Relaxed structures: Imma Ca3GeO(110) on P63/mmc MoSe2(0001)

2 cells of Ca3GeO(110) on 8 of MoSe2(0001), with [001] along [11-20]; the film is strained by −0.3% and −0.8% in the plane and +0.4% along its normal. The learned potential PET-MAD placed the film on the substrate, for up to three pairs of terminations. DFT then relaxed up to 6 Å on each side of the interface, with the rest of the substrate held and the rest of the film rigid, and the same atoms of each slab alone.

The interface (54 Ca, 18 Ge, 32 Mo, 18 O and 64 Se atoms), relaxed in r2SCAN+rVV10:
186
Lattice="6.6199 0 0 0 11.466 0 0 0 64" pbc="T T F"
Se 1.66 0.955 7.055
Se 4.97 0.955 7.055
Se 0.005 3.822 7.055
Se 3.315 3.822 7.055
Se 1.66 6.688 7.055
Se 4.97 6.688 7.055
Se 0.005 9.555 7.055
Se 3.315 9.555 7.055
Mo 0.003 1.91 8.71
Mo 3.313 1.91 8.71
Mo 1.658 4.777 8.71
Mo 4.968 4.777 8.71
Mo 0.003 7.643 8.71
Mo 3.313 7.643 8.71
Mo 1.658 10.51 8.71
Mo 4.968 10.51 8.71
Se 1.657 0.954 10.359
Se 4.967 0.954 10.359
Se 0.002 3.82 10.359
Se 3.312 3.82 10.359
Se 1.657 6.687 10.359
Se 4.967 6.687 10.359
Se 0.002 9.553 10.359
Se 3.312 9.553 10.359
Se 0 1.911 13.644
Se 3.31 1.911 13.644
Se 1.655 4.777 13.644
Se 4.965 4.777 13.644
Se 0 7.644 13.644
Se 3.31 7.644 13.644
Se 1.655 10.51 13.644
Se 4.965 10.51 13.644
Mo 1.655 0.956 15.303
Mo 4.965 0.956 15.303
Mo 0 3.822 15.303
Mo 3.31 3.822 15.303
Mo 1.655 6.688 15.303
Mo 4.965 6.688 15.303
Mo 0 9.555 15.303
Mo 3.31 9.555 15.303
Se 0 1.911 16.962
Se 3.31 1.911 16.962
Se 1.655 4.777 16.962
Se 4.965 4.777 16.962
Se 0 7.644 16.962
Se 3.31 7.644 16.962
Se 1.655 10.51 16.962
Se 4.965 10.51 16.962
Se 1.655 0.956 20.207
Se 4.965 0.956 20.207
Se 0 3.822 20.207
Se 3.31 3.822 20.207
Se 1.655 6.688 20.207
Se 4.965 6.688 20.207
Se 0 9.555 20.207
Se 3.31 9.555 20.207
Mo 0 1.911 21.866
Mo 3.31 1.911 21.866
Mo 1.655 4.777 21.866
Mo 4.965 4.777 21.866
Mo 0 7.644 21.866
Mo 3.31 7.644 21.866
Mo 1.655 10.51 21.866
Mo 4.965 10.51 21.866
Se 1.655 0.956 23.525
Se 4.965 0.956 23.525
Se 0 3.822 23.525
Se 3.31 3.822 23.525
Se 1.655 6.688 23.525
Se 4.965 6.688 23.525
Se 0 9.555 23.525
Se 3.31 9.555 23.525
Se 1.645 4.782 26.665
Se 4.959 10.474 26.698
Se 3.296 1.924 26.766
Se 6.608 1.937 26.776
Se 4.958 4.763 26.784
Se 0.009 7.627 26.762
Se 3.278 7.63 26.777
Se 1.64 10.52 26.761
Mo 4.953 0.866 28.377
Mo 1.642 0.958 28.418
Mo 0.097 3.885 28.418
Mo 3.197 3.87 28.413
Mo 1.628 6.586 28.422
Mo 4.966 6.701 28.409
Mo 3.329 9.584 28.404
Mo 6.583 9.557 28.409
Se 3.353 1.922 30.032
Se 6.55 1.929 30.04
Se 4.943 4.787 30.042
Se 3.294 7.651 30.036
Se 1.641 10.475 30.045
Se 6.611 7.634 30.078
Se 4.958 10.495 30.104
Se 1.661 4.724 30.231
Ca 1.644 0.995 32.194
Ca 5.108 3.635 32.794
Ge 1.941 3.892 32.8
Ca 3.156 6.628 32.841
O 4.983 5.778 33.99
O 1.833 0.203 34.147
Ca 0.335 5.07 35.033
Ca 3.462 10.636 35.121
Ca 1.94 2.086 35.307
Ca 5.303 7.677 35.332
Ge 5.136 2.047 35.419
Ge 1.91 7.835 35.377
Ca 0.261 10.79 35.359
Ca 3.653 4.891 35.561
O 5.155 9.701 36.556
O 1.807 4.025 36.673
Ca 0.07 3.029 37.858
Ca 3.478 8.716 37.907
Ge 1.824 0.18 38.045
Ca 4.957 0.203 37.953
Ca 1.635 5.934 37.999
Ge 5.155 5.939 38.048
Ca 0.176 8.911 38.09
Ca 3.362 3.085 38.178
O 5.136 2.103 39.364
O 1.826 7.836 39.364
Ca 0.181 0.991 40.6
Ca 3.491 6.724 40.6
Ge 1.836 4.013 40.722
Ca 5.392 4.004 40.732
Ca 2.083 9.737 40.732
Ge 5.146 9.746 40.722
Ca 3.484 1.293 40.835
Ca 0.174 7.026 40.835
O 1.826 0.192 42.086
O 5.136 5.925 42.086
Ca 3.474 4.819 43.329
Ca 0.165 10.552 43.329
Ca 1.57 2.109 43.441
Ge 5.129 2.107 43.447
Ge 1.819 7.84 43.447
Ca 4.88 7.842 43.441
Ca 0.166 5.127 43.562
Ca 3.476 10.86 43.562
O 1.826 4.013 44.808
O 5.136 9.746 44.808
Ca 3.491 2.901 46.044
Ca 0.181 8.634 46.044
Ge 1.836 0.189 46.165
Ca 5.392 0.18 46.175
Ca 2.083 5.913 46.175
Ge 5.146 5.922 46.165
Ca 0.174 3.203 46.279
Ca 3.484 8.936 46.279
O 5.136 2.102 47.53
O 1.826 7.834 47.53
Ca 3.474 0.996 48.773
Ca 0.165 6.729 48.773
Ge 1.819 4.017 48.89
Ca 4.88 4.019 48.884
Ge 5.129 9.75 48.89
Ca 1.57 9.752 48.884
Ca 0.166 1.304 49.006
Ca 3.476 7.037 49.006
O 1.826 0.189 50.251
O 5.136 5.923 50.251
Ge 5.11 2.092 51.532
Ca 0.181 4.811 51.487
Ca 3.491 10.544 51.487
Ge 1.832 7.823 51.557
Ca 5.434 7.823 51.584
Ca 2.092 2.083 51.672
Ca 3.492 5.064 51.758
Ca 0.172 10.846 51.764
O 5.135 9.72 52.916
O 1.808 4.022 53.053
Ca 3.442 8.616 53.999
Ca 0.006 2.895 54.102
Ge 5.134 5.852 54.189
Ge 1.692 0.237 54.328
Ca 4.736 0.1 54.383
Ca 1.567 6.012 54.369
Ca 0.107 8.866 54.576
Ca 3.46 3.105 54.664
O 5.155 2.01 55.495
O 2.128 7.864 55.66
Ca 4.144 7.056 56.687
Ca 2.181 9.809 56.853
Ge 5.174 9.751 56.905
Ca 6.251 0.954 56.976

The strained slab of Imma Ca3GeO(110) alone (54 Ca, 18 Ge and 18 O atoms), relaxed in r2SCAN+rVV10:
90
Lattice="6.6199 0 0 0 11.466 0 0 0 38.4" pbc="T T F"
Ca 0.711 1.323 7.033
Ca 4.789 3.93 7.147
Ge 1.787 4.003 7.087
Ca 2.841 6.694 7.335
O 4.817 5.879 8.368
O 1.78 0.276 8.528
Ca 0.23 4.934 9.406
Ca 3.488 10.68 9.37
Ge 5.257 2.05 9.662
Ca 2.155 2.167 9.671
Ca 5.325 7.731 9.678
Ge 1.803 7.899 9.815
Ca 0.321 10.852 9.913
Ca 3.537 5.053 10.008
O 5.109 9.744 10.948
O 1.788 4.04 11.106
Ca 0.078 2.961 12.228
Ca 4.858 0.218 12.345
Ca 3.409 8.742 12.261
Ca 1.528 5.946 12.42
Ge 5.101 5.953 12.445
Ge 1.811 0.219 12.478
Ca 0.096 8.931 12.526
Ca 3.346 3.17 12.619
O 5.099 2.126 13.761
O 1.79 7.859 13.761
Ca 0.145 1.014 14.997
Ca 3.455 6.747 14.997
Ge 1.8 4.035 15.118
Ca 5.356 4.026 15.128
Ca 2.046 9.759 15.128
Ge 5.11 9.768 15.118
Ca 3.448 1.316 15.231
Ca 0.138 7.049 15.231
O 1.79 0.214 16.483
O 5.1 5.947 16.483
Ca 3.438 4.842 17.726
Ca 0.129 10.575 17.726
Ca 1.534 2.132 17.837
Ge 5.093 2.129 17.843
Ge 1.783 7.862 17.843
Ca 4.843 7.865 17.837
Ca 0.13 5.15 17.959
Ca 3.439 10.883 17.959
O 1.79 4.035 19.204
O 5.099 9.768 19.204
Ca 3.455 2.924 20.44
Ca 0.145 8.656 20.44
Ge 1.8 0.212 20.562
Ca 5.356 0.203 20.572
Ca 2.046 5.936 20.572
Ge 5.11 5.945 20.562
Ca 0.138 3.225 20.675
Ca 3.448 8.958 20.675
O 5.1 2.124 21.927
O 1.79 7.857 21.927
Ca 3.438 1.018 23.169
Ca 0.129 6.751 23.169
Ge 1.783 4.039 23.287
Ca 4.843 4.041 23.281
Ca 1.534 9.774 23.281
Ge 5.093 9.772 23.287
Ca 0.13 1.326 23.403
Ca 3.439 7.059 23.403
O 1.79 0.212 24.648
O 5.099 5.945 24.648
Ge 5.074 2.115 25.929
Ca 0.145 4.833 25.884
Ca 3.455 10.566 25.884
Ge 1.796 7.846 25.953
Ca 5.398 7.845 25.98
Ca 2.056 2.106 26.068
Ca 3.456 5.087 26.154
Ca 0.136 10.869 26.161
O 5.099 9.743 27.312
O 1.772 4.044 27.449
Ca 3.406 8.638 28.396
Ca 6.59 2.917 28.498
Ge 5.098 5.874 28.585
Ge 1.656 0.259 28.725
Ca 4.7 0.123 28.78
Ca 1.531 6.034 28.766
Ca 0.071 8.889 28.973
Ca 3.424 3.127 29.06
O 5.119 2.033 29.892
O 2.092 7.886 30.056
Ca 4.108 7.079 31.084
Ca 2.145 9.832 31.25
Ge 5.138 9.773 31.301
Ca 6.215 0.976 31.372

The interface (54 Ca, 18 Ge, 32 Mo, 18 O and 64 Se atoms), relaxed in r2SCAN+rVV10:
186
Lattice="6.6199 0 0 0 11.466 0 0 0 64" pbc="T T F"
Se 1.66 0.955 7.711
Se 4.97 0.955 7.711
Se 0.005 3.822 7.711
Se 3.315 3.822 7.711
Se 1.66 6.688 7.711
Se 4.97 6.688 7.711
Se 0.005 9.555 7.711
Se 3.315 9.555 7.711
Mo 0.003 1.91 9.366
Mo 3.313 1.91 9.366
Mo 1.658 4.777 9.366
Mo 4.968 4.777 9.366
Mo 0.003 7.643 9.366
Mo 3.313 7.643 9.366
Mo 1.658 10.51 9.366
Mo 4.968 10.51 9.366
Se 1.657 0.954 11.014
Se 4.967 0.954 11.014
Se 0.002 3.82 11.014
Se 3.312 3.82 11.014
Se 1.657 6.687 11.014
Se 4.967 6.687 11.014
Se 0.002 9.553 11.014
Se 3.312 9.553 11.014
Se 0 1.911 14.299
Se 3.31 1.911 14.299
Se 1.655 4.777 14.299
Se 4.965 4.777 14.299
Se 0 7.644 14.299
Se 3.31 7.644 14.299
Se 1.655 10.51 14.299
Se 4.965 10.51 14.299
Mo 1.655 0.956 15.959
Mo 4.965 0.956 15.959
Mo 0 3.822 15.959
Mo 3.31 3.822 15.959
Mo 1.655 6.688 15.959
Mo 4.965 6.688 15.959
Mo 0 9.555 15.959
Mo 3.31 9.555 15.959
Se 0 1.911 17.618
Se 3.31 1.911 17.618
Se 1.655 4.777 17.618
Se 4.965 4.777 17.618
Se 0 7.644 17.618
Se 3.31 7.644 17.618
Se 1.655 10.51 17.618
Se 4.965 10.51 17.618
Se 1.655 0.956 20.862
Se 4.965 0.956 20.862
Se 0 3.822 20.862
Se 3.31 3.822 20.862
Se 1.655 6.688 20.862
Se 4.965 6.688 20.862
Se 0 9.555 20.862
Se 3.31 9.555 20.862
Mo 0 1.911 22.522
Mo 3.31 1.911 22.522
Mo 1.655 4.777 22.522
Mo 4.965 4.777 22.522
Mo 0 7.644 22.522
Mo 3.31 7.644 22.522
Mo 1.655 10.51 22.522
Mo 4.965 10.51 22.522
Se 1.655 0.956 24.181
Se 4.965 0.956 24.181
Se 0 3.822 24.181
Se 3.31 3.822 24.181
Se 1.655 6.688 24.181
Se 4.965 6.688 24.181
Se 0 9.555 24.181
Se 3.31 9.555 24.181
Se 3.328 1.864 27.426
Se 1.655 4.776 27.409
Se 4.979 4.779 27.414
Se 0.012 7.665 27.443
Se 1.682 10.503 27.442
Se 0.016 1.888 27.488
Se 3.321 7.653 27.476
Se 4.97 10.501 27.451
Mo 1.704 0.915 29.114
Mo 4.953 0.921 29.117
Mo 0.009 3.842 29.089
Mo 3.313 3.797 29.055
Mo 1.65 6.67 29.093
Mo 4.992 6.676 29.096
Mo 0.024 9.591 29.112
Mo 3.317 9.58 29.128
Se 4.932 4.742 30.712
Se 1.7 4.751 30.724
Se 0.012 7.679 30.725
Se 0.026 1.913 30.808
Se 3.321 1.901 30.796
Se 3.317 7.625 30.809
Se 1.69 10.515 30.845
Se 4.969 10.513 30.832
O 6.562 5.736 32.803
Ca 4.971 1.125 33.357
Ca 0.367 3.821 33.405
Ca 4.662 6.253 33.369
Ca 1.368 7.057 33.421
Ca 3.645 9.47 33.435
Ca 1.614 0.76 33.517
Ge 3.319 3.625 33.795
Ge 6.616 9.678 33.794
O 0.022 1.854 34.765
O 3.31 7.645 34.767
Ca 5.058 3.002 36.131
Ge 3.324 11.44 36.122
Ca 3.061 5.711 36.195
Ca 5.077 8.354 36.225
Ca 1.768 8.753 36.17
Ca 6.393 11.45 36.214
Ca 1.713 2.689 36.272
Ge 0.031 5.704 36.339
O 3.341 3.784 37.59
O 0.036 9.537 37.593
Ca 4.994 4.902 38.795
Ca 1.684 10.635 38.795
Ge 0.029 1.881 38.917
Ca 3.585 1.89 38.927
Ca 0.276 7.623 38.927
Ge 3.339 7.614 38.917
Ca 1.677 4.601 39.03
Ca 4.987 10.334 39.03
O 0.019 5.702 40.282
O 3.329 11.435 40.282
Ca 1.667 1.074 41.524
Ca 4.977 6.807 41.524
Ge 3.322 3.787 41.642
Ca 6.382 3.784 41.636
Ge 0.012 9.52 41.642
Ca 3.072 9.518 41.636
Ca 4.979 0.766 41.758
Ca 1.668 6.5 41.758
O 0.019 1.881 43.003
O 3.328 7.614 43.003
Ca 1.684 2.993 44.239
Ca 4.994 8.726 44.239
Ge 0.029 5.705 44.361
Ca 3.585 5.714 44.37
Ca 0.276 11.447 44.37
Ge 3.339 11.438 44.361
Ca 4.987 2.691 44.474
Ca 1.677 8.424 44.474
O 3.329 3.792 45.725
O 0.019 9.525 45.725
Ca 1.667 4.898 46.968
Ca 4.977 10.631 46.968
Ge 0.012 1.877 47.085
Ca 3.072 1.875 47.079
Ge 3.322 7.61 47.085
Ca 6.382 7.608 47.079
Ca 4.979 4.59 47.201
Ca 1.668 10.323 47.201
O 0.019 5.704 48.447
O 3.328 11.437 48.447
Ca 4.994 1.083 49.683
Ca 1.684 6.816 49.683
Ca 0.276 3.804 49.814
Ge 3.339 3.795 49.804
Ge 0.029 9.528 49.804
Ca 3.585 9.537 49.814
Ca 1.677 0.781 49.917
Ca 4.987 6.514 49.917
O 0.021 1.87 51.133
O 3.342 7.623 51.138
Ca 4.982 2.923 52.396
Ca 3.069 5.686 52.44
Ge 0.034 5.726 52.498
Ca 5.061 8.372 52.549
Ca 1.782 8.805 52.517
Ge 3.327 11.422 52.455
Ca 1.701 2.632 52.611
Ca 6.362 11.435 52.596
O 3.337 3.765 53.885
O 6.568 9.524 54.033
Ca 5.03 4.834 54.94
Ge 6.611 2.171 55.062
Ge 3.319 7.306 55.088
Ca 0.323 7.629 55.129
Ca 1.731 4.588 55.218
Ca 3.674 1.716 55.296
Ca 4.428 10.033 55.284
Ca 1.243 11.021 55.54
O 3.164 11.374 56.236

The strained slab of Imma Ca3GeO(110) alone (54 Ca, 18 Ge and 18 O atoms), relaxed in r2SCAN+rVV10:
90
Lattice="6.6199 0 0 0 11.466 0 0 0 38.4" pbc="T T F"
O 6.45 5.771 7.318
Ca 4.519 6.129 7.972
Ca 0.343 3.979 8.282
Ca 1.087 7.126 8.262
Ca 5.018 1.117 8.352
Ca 3.619 9.505 8.435
Ge 3.281 3.509 8.528
Ge 6.607 9.849 8.472
Ca 1.683 0.847 8.598
O 3.243 7.612 9.518
O 0.016 1.919 9.684
Ca 3.039 5.696 10.935
Ca 5.009 3.045 10.97
Ca 1.727 8.73 11.02
Ge 3.327 11.416 11.031
Ge 0.006 5.728 11.103
Ca 5.059 8.324 11.065
Ca 6.376 11.46 11.114
Ca 1.659 2.752 11.173
O 3.319 3.814 12.421
O 0.016 9.533 12.413
Ca 4.977 4.92 13.635
Ca 1.667 10.654 13.635
Ge 0.012 1.899 13.757
Ca 3.568 1.908 13.767
Ca 0.258 7.641 13.767
Ge 3.322 7.632 13.757
Ca 1.659 4.619 13.87
Ca 4.969 10.352 13.87
O 0.002 5.72 15.121
O 3.312 11.453 15.121
Ca 1.65 1.093 16.364
Ca 4.96 6.826 16.364
Ge 3.305 3.805 16.482
Ca 6.365 3.803 16.476
Ca 3.055 9.536 16.476
Ge 6.615 9.538 16.482
Ca 4.961 0.785 16.597
Ca 1.651 6.518 16.597
O 0.001 1.899 17.843
O 3.311 7.632 17.843
Ca 1.667 3.011 19.079
Ca 4.977 8.744 19.079
Ge 0.012 5.723 19.2
Ca 3.568 5.732 19.21
Ca 0.258 11.465 19.21
Ge 3.322 11.456 19.2
Ca 4.969 2.709 19.313
Ca 1.659 8.442 19.313
O 3.312 3.81 20.565
O 0.002 9.543 20.565
Ca 1.65 4.916 21.808
Ca 4.96 10.649 21.808
Ca 3.055 1.893 21.919
Ge 6.615 1.895 21.925
Ge 3.305 7.628 21.925
Ca 6.365 7.626 21.919
Ca 4.961 4.608 22.041
Ca 1.651 10.341 22.041
O 0.001 5.723 23.286
O 3.311 11.455 23.286
Ca 4.977 1.101 24.522
Ca 1.667 6.834 24.522
Ge 3.322 3.813 24.644
Ge 0.012 9.546 24.644
Ca 0.258 3.822 24.654
Ca 3.568 9.555 24.654
Ca 1.659 0.8 24.757
Ca 4.969 6.533 24.757
O 0.004 1.888 25.972
O 3.325 7.641 25.977
Ca 4.964 2.941 27.235
Ge 0.017 5.745 27.338
Ca 3.052 5.705 27.28
Ge 3.309 11.441 27.295
Ca 5.044 8.39 27.389
Ca 1.765 8.823 27.357
Ca 6.344 11.453 27.436
Ca 1.683 2.65 27.451
O 3.32 3.783 28.725
O 6.55 9.543 28.873
Ca 5.012 4.852 29.78
Ge 6.593 2.189 29.902
Ge 3.302 7.324 29.928
Ca 0.305 7.647 29.969
Ca 3.657 1.735 30.136
Ca 1.713 4.607 30.058
Ca 4.41 10.052 30.124
Ca 1.226 11.039 30.38
O 3.147 11.393 31.076
